Relaxed crystal structures

MnSe (P-3m1), relaxed in r2SCAN+rVV10:
{"group": "P-3m1", "cell": {"a": 4.398, "c": 5.551}, "sites": [["Mn", "2d", "1/3", "2/3", 0.767], ["Se", "2d", "1/3", "2/3", 0.2548]]}

Tl2MnSe2 (C2/m), relaxed in r2SCAN+rVV10:
{"group": "C2/m", "cell": {"a": 13.831, "b": 6.256, "c": 6.91, "beta": 110.38}, "sites": [["Tl", "4i", 0.1422, 0, 0.4508], ["Tl", "4i", 0.3379, 0, 0.1988], ["Mn", "4g", 0, 0.2514, 0], ["Se", "4i", 0.1064, 0, 0.8707], ["Se", "4i", 0.391, 0, 0.728]]}

Tl2Mn3Se4 (C222), relaxed in r2SCAN+rVV10:
{"group": "C222", "cell": {"a": 5.8, "b": 13.616, "c": 5.795}, "sites": [["Mn", "2b", 0.5, 0, 0], ["Mn", "2c", 0.5, 0, 0.5], ["Mn", "2d", 0, 0, 0.5], ["Tl", "4k", 0.25, 0.25, 0.7425], ["Se", "8l", 0.2561, 0.1079, 0.2565]]}

Tl2Mn3Se4 (Cm), relaxed in r2SCAN+rVV10:
{"group": "Cm", "cell": {"a": 14.623, "b": 4.038, "c": 7.979, "beta": 105.79}, "sites": [["Mn", "2a", 0, 0.5, 0.25], ["Mn", "2a", -0.0189, 0, 0.5243], ["Mn", "2a", -0.0032, 0.5, 0.8148], ["Se", "2a", 0.123, 0.5, 0.0928], ["Se", "2a", 0.0909, 0.5, 0.5786], ["Se", "2a", 0.8916, 0, 0.2161], ["Se", "2a", 0.8892, 0, 0.7386], ["Tl", "2a", 0.2428, 0, 0.3928], ["Tl", "2a", 0.2387, 0, 0.9096]]}

MnFeSe2 (Pccm), relaxed in r2SCAN+rVV10:
{"group": "Pccm", "cell": {"a": 5.324, "b": 5.815, "c": 5.769}, "sites": [["Mn", "2e", 0, 0, 0.25], ["Fe", "2g", 0, 0.5, 0.25], ["Se", "4q", 0.2626, 0.26, 0]]}

Tl4Mn3Se5 (Cm), relaxed in r2SCAN+rVV10:
{"group": "Cm", "cell": {"a": 14.856, "b": 4.083, "c": 11.017, "beta": 96.4}, "sites": [["Mn", "2a", 0.997, 0, 0.001], ["Mn", "2a", 0.0615, 0.5, 0.2052], ["Mn", "2a", 0.984, 0.5, 0.7904], ["Se", "2a", 0.0985, 0.5, 0.981], ["Se", "2a", 0.217, 0.5, 0.3064], ["Se", "2a", 1.0756, 0.5, 0.6139], ["Se", "2a", 0.9624, 0, 0.2163], ["Se", "2a", 0.8855, 0, 0.8154], ["Tl", "2a", 0.2836, 0, 0.1262], ["Tl", "2a", 0.2007, 0, 0.7918], ["Tl", "2a", 0.2334, 0, 0.5004], ["Tl", "2a", 0.9396, 0, 0.5136]]}
